Relaxed structures from a DFT study of interstitial H at the coherent twin boundary on (111) in BN (F-43m)

They can include metastable forms and reference structures, such as a clean host or a free molecule. Learned potentials proposed many of the starting structures, and made any amorphous part.

A guest at one site (B192HN192, charge +1), relaxed in r2SCAN:
385
Lattice="7.6573 -4.4209 0 0 8.8419 0 0 0 33.382" pbc="T T T"
N 0.004 0.002 1.548
N 3.845 2.219 1.545
N 6.393 2.214 1.547
N 5.115 4.428 1.547
N 3.837 -2.204 1.552
N 6.391 -2.209 1.552
N 2.557 0.006 1.561
N 5.116 0.003 1.552
N 1.284 2.21 1.561
N 0.01 4.423 1.552
N 2.561 4.428 1.552
N 1.283 6.638 1.552
B 2.569 1.483 2.037
B 5.111 -2.941 2.063
B 1.273 -0.733 2.052
B 3.84 -0.732 2.067
B 6.393 -0.735 2.067
B 0.002 1.468 2.052
B 5.127 1.476 2.06
B 1.286 3.691 2.067
B 3.842 3.701 2.06
B 6.383 3.684 2.06
B 0.009 5.895 2.063
B 2.561 5.903 2.067
N 7.634 -2.962 3.642
N 5.103 -2.935 3.639
N 3.838 -0.723 3.638
N 6.396 -0.741 3.64
N 5.157 1.476 3.635
N 2.742 1.583 3.595
N 1.293 3.684 3.638
N 3.857 3.727 3.635
N 6.376 3.68 3.64
N 0.011 5.885 3.639
N 2.557 5.909 3.64
N 1.253 8.091 3.642
B 2.564 -1.47 4.172
B 5.115 -1.469 4.164
B 3.928 0.744 4.153
B 6.405 0.73 4.162
B 7.623 2.903 4.169
B 0.009 2.954 4.172
B 2.609 3.029 4.153
B 5.115 2.952 4.164
B 6.326 5.149 4.169
B 1.286 5.163 4.164
B 3.835 5.181 4.162
B 0.93 0.536 4.258
H 2.137 1.233 4.314
N 5.104 -1.475 5.724
N 7.655 -1.476 5.723
N 1.242 0.716 5.721
N 3.831 0.738 5.714
N 6.381 0.731 5.725
N 2.555 2.948 5.714
N 5.101 2.944 5.724
N 7.642 2.933 5.729
N 1.275 5.157 5.724
N 3.824 5.16 5.725
N 6.362 5.151 5.729
N 2.55 7.366 5.723
B 2.559 -0.02 6.248
B 1.263 2.225 6.248
B 6.372 -2.211 6.255
B 5.107 -0.006 6.254
B 7.655 0.001 6.254
B 3.829 2.21 6.252
B 6.369 2.197 6.258
B 2.549 4.425 6.254
B 5.088 4.416 6.258
B 7.607 4.391 6.282
B 1.272 6.623 6.255
B 3.829 6.628 6.254
N 6.376 -2.214 7.805
N 2.546 -0.002 7.796
N 5.1 -0.004 7.804
N 7.654 -0.003 7.805
N 1.271 2.205 7.796
N 3.823 2.207 7.803
N 6.373 2.204 7.808
N 2.548 4.418 7.804
N 5.096 4.416 7.808
N 7.645 4.413 7.81
N 1.271 6.628 7.805
N 3.824 6.629 7.805
B 7.65 -2.949 8.338
B 3.826 -0.741 8.337
B 6.377 -0.74 8.339
B 2.549 1.471 8.334
B 5.099 1.469 8.34
B 7.652 1.469 8.34
B 1.272 3.683 8.337
B 3.822 3.68 8.34
B 6.368 3.676 8.346
B 2.548 5.891 8.339
B 5.099 5.891 8.34
B 1.272 8.098 8.338
N 7.653 -2.95 9.9
N 3.824 -0.74 9.901
N 6.377 -0.74 9.902
N 2.547 1.47 9.898
N 5.1 1.47 9.903
N 7.653 1.47 9.903
N 1.272 3.68 9.901
N 3.823 3.68 9.903
N 6.375 3.68 9.905
N 2.548 5.891 9.902
N 5.1 5.892 9.903
N 1.272 8.102 9.9
B 6.376 -2.213 10.434
B 2.548 -0.003 10.432
B 5.1 -0.003 10.434
B 7.653 -0.004 10.434
B 1.272 2.207 10.432
B 3.824 2.207 10.434
B 6.376 2.206 10.436
B 2.548 4.417 10.434
B 5.099 4.418 10.436
B 7.653 4.418 10.434
B 1.272 6.628 10.434
B 3.824 6.629 10.434
N 6.378 -2.213 11.985
N 2.549 -0.002 11.984
N 5.101 -0.003 11.985
N 7.654 -0.003 11.985
N 1.273 2.208 11.984
N 3.825 2.207 11.985
N 6.377 2.207 11.986
N 2.549 4.418 11.985
N 5.101 4.418 11.986
N 7.654 4.418 11.985
N 1.273 6.629 11.985
N 3.825 6.629 11.985
B 5.102 -1.476 12.513
B 7.654 -1.476 12.513
B 1.273 0.734 12.512
B 3.825 0.734 12.513
B 6.378 0.734 12.513
B 2.549 2.945 12.513
B 5.101 2.945 12.513
B 7.654 2.945 12.513
B 1.273 5.155 12.513
B 3.825 5.155 12.513
B 6.378 5.155 12.513
B 2.549 7.366 12.513
N 5.103 -1.476 14.067
N 7.655 -1.476 14.067
N 1.274 0.735 14.067
N 3.826 0.735 14.067
N 6.379 0.735 14.067
N 2.55 2.945 14.067
N 5.102 2.945 14.067
N 7.655 2.945 14.067
N 1.274 5.156 14.067
N 3.826 5.156 14.067
N 6.379 5.156 14.067
N 2.55 7.366 14.067
B 7.655 -2.949 14.593
B 3.827 -0.739 14.593
B 6.379 -0.739 14.593
B 2.55 1.472 14.593
B 5.103 1.472 14.593
B 7.655 1.472 14.593
B 1.274 3.682 14.593
B 3.826 3.682 14.593
B 6.379 3.682 14.593
B 2.55 5.893 14.593
B 5.103 5.893 14.593
B 1.274 8.103 14.593
N 7.656 -2.949 16.15
N 3.827 -0.738 16.15
N 6.38 -0.738 16.15
N 2.551 1.472 16.15
N 5.104 1.472 16.15
N 7.656 1.472 16.15
N 1.275 3.683 16.15
N 3.827 3.683 16.15
N 6.38 3.683 16.15
N 2.551 5.893 16.15
N 5.104 5.893 16.15
N 1.275 8.104 16.15
B 6.38 -2.212 16.674
B 2.551 -0.001 16.674
B 5.104 -0.001 16.674
B 7.656 -0.001 16.674
B 1.275 2.209 16.674
B 3.828 2.209 16.674
B 6.38 2.209 16.674
B 2.551 4.42 16.674
B 5.104 4.42 16.674
B 7.656 4.42 16.673
B 1.275 6.63 16.674
B 3.828 6.63 16.674
N 3.829 -2.211 18.233
N 6.381 -2.211 18.233
N 0 -0.001 18.232
N 2.552 -0.001 18.232
N 5.105 -0.001 18.233
N 1.276 2.21 18.232
N 3.829 2.21 18.232
N 6.381 2.21 18.233
N 0 4.42 18.233
N 2.552 4.42 18.233
N 5.105 4.42 18.233
N 1.276 6.631 18.232
B 6.381 -3.685 18.755
B 2.553 -1.474 18.755
B 5.105 -1.474 18.755
B 1.276 0.736 18.755
B 3.829 0.736 18.755
B 6.381 0.736 18.755
B 0 2.947 18.755
B 2.553 2.947 18.755
B 5.105 2.947 18.755
B 1.276 5.157 18.755
B 3.829 5.157 18.755
B 0 7.368 18.755
N 6.382 -3.684 20.316
N 2.554 -1.474 20.316
N 5.106 -1.474 20.316
N 1.277 0.737 20.316
N 3.83 0.737 20.316
N 6.382 0.737 20.316
N 0.001 2.947 20.316
N 2.554 2.947 20.316
N 5.106 2.947 20.316
N 1.277 5.158 20.316
N 3.83 5.158 20.316
N 0.001 7.368 20.316
B 5.106 -2.947 20.836
B 1.278 -0.737 20.836
B 3.83 -0.737 20.836
B 6.382 -0.737 20.836
B 0.001 1.474 20.836
B 2.554 1.474 20.836
B 5.106 1.474 20.836
B 1.278 3.684 20.836
B 3.83 3.684 20.836
B 6.382 3.684 20.836
B 0.001 5.895 20.836
B 2.554 5.895 20.836
N 5.107 -2.947 22.4
N 1.278 -0.736 22.4
N 3.831 -0.736 22.4
N 6.383 -0.736 22.4
N 0.002 1.474 22.4
N 2.555 1.474 22.4
N 5.107 1.474 22.4
N 1.278 3.685 22.4
N 3.831 3.685 22.4
N 6.383 3.685 22.4
N 0.002 5.895 22.4
N 2.555 5.895 22.4
B 3.831 -2.21 22.918
B 6.384 -2.21 22.918
B 0.003 0.001 22.918
B 2.555 0.001 22.918
B 5.107 0.001 22.918
B 1.279 2.211 22.918
B 3.831 2.211 22.918
B 6.384 2.211 22.918
B 0.003 4.422 22.918
B 2.555 4.422 22.918
B 5.107 4.422 22.918
B 1.279 6.632 22.918
N 3.832 -2.209 24.484
N 6.385 -2.209 24.484
N 0.003 0.001 24.484
N 2.556 0.001 24.484
N 5.108 0.001 24.484
N 1.28 2.212 24.484
N 3.832 2.212 24.484
N 6.385 2.212 24.484
N 0.003 4.422 24.484
N 2.556 4.422 24.484
N 5.108 4.422 24.484
N 1.28 6.633 24.484
B 6.385 -3.683 25.005
B 2.556 -1.472 25.005
B 5.109 -1.472 25.005
B 1.28 0.738 25.005
B 3.832 0.738 25.005
B 6.385 0.738 25.005
B 0.004 2.949 25.005
B 2.556 2.949 25.005
B 5.109 2.949 25.005
B 1.28 5.159 25.005
B 3.832 5.159 25.005
B 0.004 7.37 25.005
N 6.386 -3.682 26.586
N 2.557 -1.472 26.586
N 5.11 -1.472 26.586
N 1.281 0.739 26.586
N 3.833 0.739 26.586
N 6.386 0.739 26.586
N 0.005 2.949 26.586
N 2.557 2.949 26.586
N 5.11 2.949 26.586
N 1.281 5.16 26.586
N 3.833 5.16 26.586
N 0.005 7.37 26.586
B 3.834 -2.208 27.103
B 6.386 -2.208 27.103
B 0.005 0.002 27.103
B 2.557 0.002 27.103
B 5.11 0.002 27.103
B 1.281 2.213 27.103
B 3.834 2.213 27.103
B 6.386 2.213 27.103
B 0.005 4.423 27.103
B 2.557 4.423 27.103
B 5.11 4.423 27.103
B 1.281 6.634 27.103
N 3.834 -2.208 28.673
N 6.387 -2.208 28.673
N 0.006 0.003 28.672
N 2.558 0.003 28.673
N 5.111 0.003 28.673
N 1.282 2.213 28.673
N 3.835 2.213 28.673
N 6.387 2.213 28.673
N 0.006 4.424 28.673
N 2.558 4.424 28.673
N 5.111 4.424 28.673
N 1.282 6.634 28.673
B 5.111 -2.944 29.186
B 1.283 -0.734 29.186
B 3.835 -0.734 29.186
B 6.387 -0.734 29.187
B 0.006 1.477 29.186
B 2.559 1.477 29.186
B 5.111 1.476 29.186
B 1.282 3.687 29.186
B 3.835 3.687 29.186
B 6.387 3.687 29.186
B 0.006 5.897 29.186
B 2.558 5.898 29.187
N 5.112 -2.944 30.759
N 1.283 -0.733 30.759
N 3.836 -0.733 30.76
N 6.388 -0.734 30.76
N 0.007 1.477 30.759
N 2.56 1.477 30.76
N 5.112 1.477 30.759
N 1.283 3.688 30.76
N 3.835 3.688 30.759
N 6.388 3.688 30.758
N 0.007 5.898 30.759
N 2.559 5.898 30.76
B 6.388 -3.68 31.269
B 2.56 -1.47 31.271
B 5.112 -1.47 31.271
B 1.284 0.74 31.27
B 3.836 0.74 31.271
B 6.389 0.74 31.271
B 0.008 2.951 31.271
B 2.559 2.951 31.271
B 5.113 2.951 31.27
B 1.283 5.162 31.271
B 3.836 5.162 31.271
B 0.007 7.372 31.269
N 6.389 -3.68 32.844
N 2.56 -1.469 32.848
N 5.113 -1.47 32.847
N 1.284 0.741 32.847
N 3.837 0.741 32.848
N 6.39 0.74 32.846
N 0.009 2.95 32.848
N 2.56 2.951 32.848
N 5.114 2.952 32.843
N 1.284 5.162 32.847
N 3.836 5.163 32.846
N 0.008 7.372 32.844
B 3.837 -2.206 33.358
B 6.389 -2.207 33.356
B 0.006 0.003 33.351
B 2.56 0.004 33.356
B 5.114 0.003 33.358
B 1.284 2.214 33.356
B 3.841 2.217 33.353
B 6.391 2.214 33.354
B 0.009 4.425 33.358
B 2.56 4.427 33.358
B 5.113 4.426 33.354
B 1.284 6.636 33.356

A guest at one site (B192HN192, charge +1), relaxed in r2SCAN:
385
Lattice="7.6573 -4.4209 0 0 8.8419 0 0 0 33.382" pbc="T T T"
N 7.643 -4.413 1.541
N 3.815 -2.202 1.544
N 6.362 -2.198 1.533
N 2.54 0.008 1.544
N 5.091 0.009 1.543
N 7.645 0.009 1.544
N 1.263 2.221 1.54
N 3.816 2.219 1.545
N 6.368 2.217 1.547
N 2.541 4.431 1.547
N 5.092 4.429 1.545
N 1.264 6.64 1.546
B 7.632 -2.931 2.035
B 2.541 1.483 2.049
B 5.091 -2.939 2.052
B 1.263 -0.729 2.051
B 3.817 -0.73 2.051
B 6.367 -0.726 2.051
B 5.091 1.481 2.056
B 7.645 1.482 2.058
B 1.264 3.695 2.056
B 3.817 3.693 2.058
B 6.368 3.691 2.057
B 2.54 5.904 2.057
N 7.617 -2.922 3.594
N 1.261 -0.72 3.636
N 3.82 -0.732 3.633
N 6.366 -0.724 3.628
N 2.533 1.481 3.633
N 5.088 1.478 3.638
N 7.646 1.483 3.635
N 1.265 3.695 3.632
N 3.817 3.691 3.634
N 6.368 3.689 3.634
N 2.542 5.909 3.638
N 5.09 5.902 3.631
B 2.55 -1.46 4.14
B 5.101 -1.471 4.145
B 7.638 -1.45 4.137
B 3.82 0.73 4.134
B 6.372 0.746 4.147
B 1.209 0.775 4.072
B 2.541 2.959 4.146
B 7.646 2.954 4.149
B 3.82 5.163 4.147
B 6.36 5.163 4.139
B 5.092 2.952 4.151
B 1.267 5.169 4.151
N 1.114 0.861 5.63
N 5.116 -1.481 5.724
N 7.633 -1.433 5.716
H 2.101 0.701 5.692
N 3.848 0.713 5.741
N 6.385 0.748 5.723
N 2.544 2.948 5.721
N 5.099 2.943 5.724
N 3.832 5.148 5.722
N 1.278 5.166 5.724
N 6.371 5.157 5.718
N 0.006 7.375 5.722
N 2.575 7.35 5.738
B 6.384 -2.21 6.247
B 7.656 0.02 6.246
B 6.38 2.214 6.249
B 1.226 2.287 6.238
B 2.554 4.424 6.248
B 5.105 4.413 6.246
B 7.629 4.412 6.246
B 5.163 -0.017 6.259
B 3.83 2.219 6.261
B 1.272 6.625 6.259
B 3.871 6.585 6.256
B 2.871 -0.223 6.407
N 6.394 -2.217 7.807
N 0.018 -0.004 7.799
N 2.584 -0.024 7.823
N 5.129 -0.011 7.816
N 1.281 2.207 7.795
N 3.838 2.206 7.807
N 6.39 2.207 7.807
N 0.011 4.42 7.808
N 2.562 4.417 7.807
N 5.117 4.413 7.807
N 1.286 6.624 7.81
N 3.851 6.614 7.816
B 6.405 -0.745 8.347
B 0.011 1.469 8.338
B 2.567 1.482 8.334
B 5.121 1.47 8.345
B 1.287 3.684 8.341
B 3.84 3.683 8.342
B 6.391 3.676 8.34
B 0.007 5.888 8.344
B 2.564 5.883 8.346
B 5.126 5.879 8.346
B 1.279 8.084 8.342
B 3.882 -0.768 8.379
N 5.119 -2.956 9.909
N 1.289 -0.744 9.902
N 3.848 -0.748 9.916
N 6.396 -0.744 9.909
N 0.012 1.467 9.903
N 2.563 1.467 9.897
N 5.117 1.467 9.906
N 1.288 3.678 9.904
N 3.84 3.678 9.905
N 6.394 3.678 9.904
N 0.011 5.889 9.907
N 2.565 5.888 9.907
B 6.395 -2.218 10.44
B 0.011 -0.005 10.436
B 2.563 -0.006 10.437
B 5.124 -0.005 10.445
B 1.286 2.205 10.435
B 3.841 2.205 10.437
B 6.394 2.205 10.439
B 0.013 4.415 10.44
B 2.564 4.414 10.439
B 5.118 4.413 10.439
B 1.287 6.624 10.439
B 3.843 6.618 10.445
N 3.84 -2.218 11.991
N 6.392 -2.216 11.989
N 0.011 -0.005 11.987
N 2.563 -0.005 11.986
N 5.117 -0.005 11.991
N 1.287 2.205 11.986
N 3.838 2.204 11.987
N 6.392 2.205 11.989
N 0.011 4.416 11.99
N 2.563 4.415 11.989
N 5.116 4.414 11.989
N 1.287 6.626 11.988
B 6.391 -3.69 12.517
B 2.562 -1.479 12.517
B 5.116 -1.48 12.519
B 1.286 0.732 12.516
B 3.839 0.732 12.517
B 6.393 0.732 12.519
B 0.011 2.942 12.517
B 2.562 2.942 12.516
B 5.115 2.942 12.517
B 1.287 5.152 12.518
B 3.839 5.151 12.519
B 0.01 7.363 12.517
N 6.39 -3.689 14.07
N 2.561 -1.478 14.069
N 5.114 -1.478 14.07
N 1.285 0.733 14.068
N 3.837 0.733 14.069
N 6.39 0.733 14.07
N 0.009 2.943 14.069
N 2.561 2.943 14.069
N 5.113 2.943 14.069
N 1.285 5.154 14.07
N 3.837 5.153 14.07
N 0.009 7.364 14.069
B 5.113 -2.952 14.597
B 1.284 -0.741 14.596
B 3.837 -0.741 14.596
B 6.39 -0.741 14.597
B 0.008 1.47 14.596
B 2.56 1.47 14.596
B 5.113 1.47 14.597
B 1.284 3.68 14.596
B 3.837 3.68 14.597
B 6.389 3.68 14.596
B 0.008 5.891 14.597
B 2.561 5.891 14.597
N 5.111 -2.95 16.151
N 1.283 -0.74 16.151
N 3.835 -0.74 16.151
N 6.388 -0.74 16.151
N 0.007 1.471 16.151
N 2.559 1.471 16.151
N 5.111 1.471 16.151
N 1.283 3.681 16.151
N 3.835 3.681 16.151
N 6.387 3.681 16.151
N 0.007 5.892 16.151
N 2.559 5.892 16.151
B 3.835 -2.213 16.676
B 6.387 -2.213 16.676
B 0.006 -0.003 16.676
B 2.558 -0.003 16.676
B 5.111 -0.003 16.676
B 1.282 2.208 16.676
B 3.835 2.208 16.676
B 6.387 2.208 16.676
B 0.006 4.418 16.676
B 2.558 4.418 16.676
B 5.111 4.418 16.676
B 1.282 6.629 16.676
N 3.833 -2.212 18.233
N 6.385 -2.212 18.233
N 0.004 -0.002 18.233
N 2.557 -0.002 18.233
N 5.109 -0.002 18.233
N 1.281 2.209 18.233
N 3.833 2.209 18.233
N 6.385 2.209 18.233
N 0.004 4.419 18.233
N 2.557 4.419 18.233
N 5.109 4.419 18.233
N 1.281 6.63 18.233
B 6.385 -3.686 18.756
B 2.556 -1.475 18.756
B 5.109 -1.475 18.756
B 1.28 0.735 18.756
B 3.832 0.735 18.756
B 6.385 0.735 18.756
B 0.004 2.946 18.756
B 2.556 2.946 18.756
B 5.109 2.946 18.756
B 1.28 5.156 18.756
B 3.832 5.156 18.756
B 0.004 7.367 18.756
N 6.383 -3.684 20.315
N 2.555 -1.474 20.315
N 5.107 -1.474 20.315
N 1.278 0.736 20.315
N 3.831 0.736 20.315
N 6.383 0.736 20.315
N 0.002 2.947 20.315
N 2.555 2.947 20.315
N 5.107 2.947 20.315
N 1.278 5.157 20.315
N 3.831 5.157 20.315
N 0.002 7.368 20.315
B 5.106 -2.947 20.837
B 1.278 -0.737 20.837
B 3.83 -0.737 20.837
B 6.383 -0.737 20.837
B 0.002 1.474 20.837
B 2.554 1.474 20.837
B 5.106 1.474 20.837
B 1.278 3.684 20.837
B 3.83 3.684 20.837
B 6.383 3.684 20.837
B 0.002 5.895 20.837
B 2.554 5.895 20.837
N 5.105 -2.946 22.398
N 1.276 -0.736 22.398
N 3.829 -0.736 22.398
N 6.381 -0.736 22.398
N 0 1.475 22.398
N 2.552 1.475 22.398
N 5.105 1.475 22.398
N 1.276 3.685 22.398
N 3.829 3.685 22.398
N 6.381 3.685 22.398
N 0 5.896 22.398
N 2.552 5.896 22.398
B 3.828 -2.209 22.918
B 6.38 -2.209 22.918
B -0.001 0.001 22.918
B 2.552 0.001 22.918
B 5.104 0.001 22.918
B 1.276 2.212 22.918
B 3.828 2.212 22.918
B 6.38 2.212 22.918
B -0.001 4.422 22.918
B 2.552 4.422 22.918
B 5.104 4.422 22.918
B 1.276 6.633 22.918
N 7.655 -4.419 24.481
N 3.826 -2.208 24.481
N 6.379 -2.208 24.481
N 2.55 0.002 24.481
N 5.103 0.002 24.481
N 7.655 0.002 24.481
N 1.274 2.213 24.481
N 3.826 2.213 24.481
N 6.379 2.213 24.481
N 2.55 4.423 24.481
N 5.103 4.423 24.481
N 1.274 6.634 24.481
B 6.378 -3.681 25.003
B 2.55 -1.471 25.003
B 5.102 -1.471 25.003
B 7.654 -1.471 25.003
B 1.273 0.739 25.003
B 3.826 0.739 25.003
B 6.378 0.739 25.003
B 2.55 2.95 25.003
B 5.102 2.95 25.003
B 7.654 2.95 25.003
B 1.273 5.16 25.003
B 3.826 5.16 25.003
N 6.376 -3.68 26.581
N 2.548 -1.47 26.581
N 5.1 -1.47 26.581
N 7.653 -1.47 26.581
N 1.272 0.741 26.581
N 3.824 0.741 26.581
N 6.376 0.741 26.581
N 2.548 2.951 26.581
N 5.1 2.951 26.581
N 7.653 2.951 26.581
N 1.272 5.161 26.581
N 3.824 5.161 26.581
B 7.652 -4.417 27.101
B 3.824 -2.206 27.101
B 6.376 -2.206 27.101
B 2.547 0.004 27.101
B 5.1 0.004 27.101
B 7.652 0.004 27.101
B 1.271 2.215 27.101
B 3.824 2.214 27.101
B 6.376 2.214 27.101
B 2.547 4.425 27.101
B 5.1 4.425 27.101
B 1.271 6.635 27.101
N 7.65 -4.416 28.668
N 3.822 -2.205 28.667
N 6.374 -2.205 28.668
N 2.545 0.005 28.667
N 5.098 0.005 28.667
N 7.651 0.005 28.668
N 1.269 2.216 28.668
N 3.822 2.216 28.668
N 6.374 2.215 28.668
N 2.546 4.426 28.668
N 5.098 4.426 28.668
N 1.269 6.636 28.668
B 5.097 -2.942 29.182
B 7.65 -2.942 29.183
B 1.269 -0.732 29.183
B 3.821 -0.731 29.182
B 6.374 -0.731 29.182
B 2.545 1.479 29.183
B 5.098 1.479 29.183
B 7.65 1.479 29.183
B 1.269 3.69 29.183
B 3.822 3.689 29.183
B 6.374 3.689 29.183
B 2.545 5.9 29.183
N 5.096 -2.941 30.753
N 7.648 -2.941 30.753
N 1.267 -0.731 30.753
N 3.819 -0.73 30.752
N 6.372 -0.73 30.752
N 2.543 1.48 30.753
N 5.096 1.48 30.753
N 7.648 1.48 30.753
N 1.268 3.691 30.753
N 3.82 3.69 30.753
N 6.372 3.69 30.753
N 2.544 5.901 30.753
B 6.371 -3.678 31.266
B 2.543 -1.467 31.266
B 5.094 -1.467 31.265
B 7.648 -1.467 31.266
B 1.267 0.743 31.266
B 3.819 0.744 31.266
B 6.372 0.743 31.266
B 2.543 2.954 31.266
B 5.096 2.954 31.266
B 7.648 2.953 31.266
B 1.267 5.164 31.266
B 3.819 5.164 31.266
N 6.369 -3.677 32.838
N 2.541 -1.466 32.839
N 5.092 -1.465 32.836
N 7.646 -1.465 32.838
N 1.265 0.744 32.839
N 3.817 0.745 32.839
N 6.37 0.744 32.839
N 2.542 2.956 32.839
N 5.094 2.954 32.84
N 7.646 2.954 32.839
N 1.266 5.165 32.84
N 3.818 5.165 32.84
B 7.645 -4.414 33.349
B 3.817 -2.203 33.349
B 6.366 -2.201 33.345
B 2.541 0.008 33.349
B 5.093 0.008 33.349
B 1.265 2.219 33.349
B 7.646 0.008 33.351
B 3.818 2.219 33.35
B 6.37 2.217 33.352
B 2.542 4.429 33.352
B 5.094 4.428 33.351
B 1.265 6.639 33.351
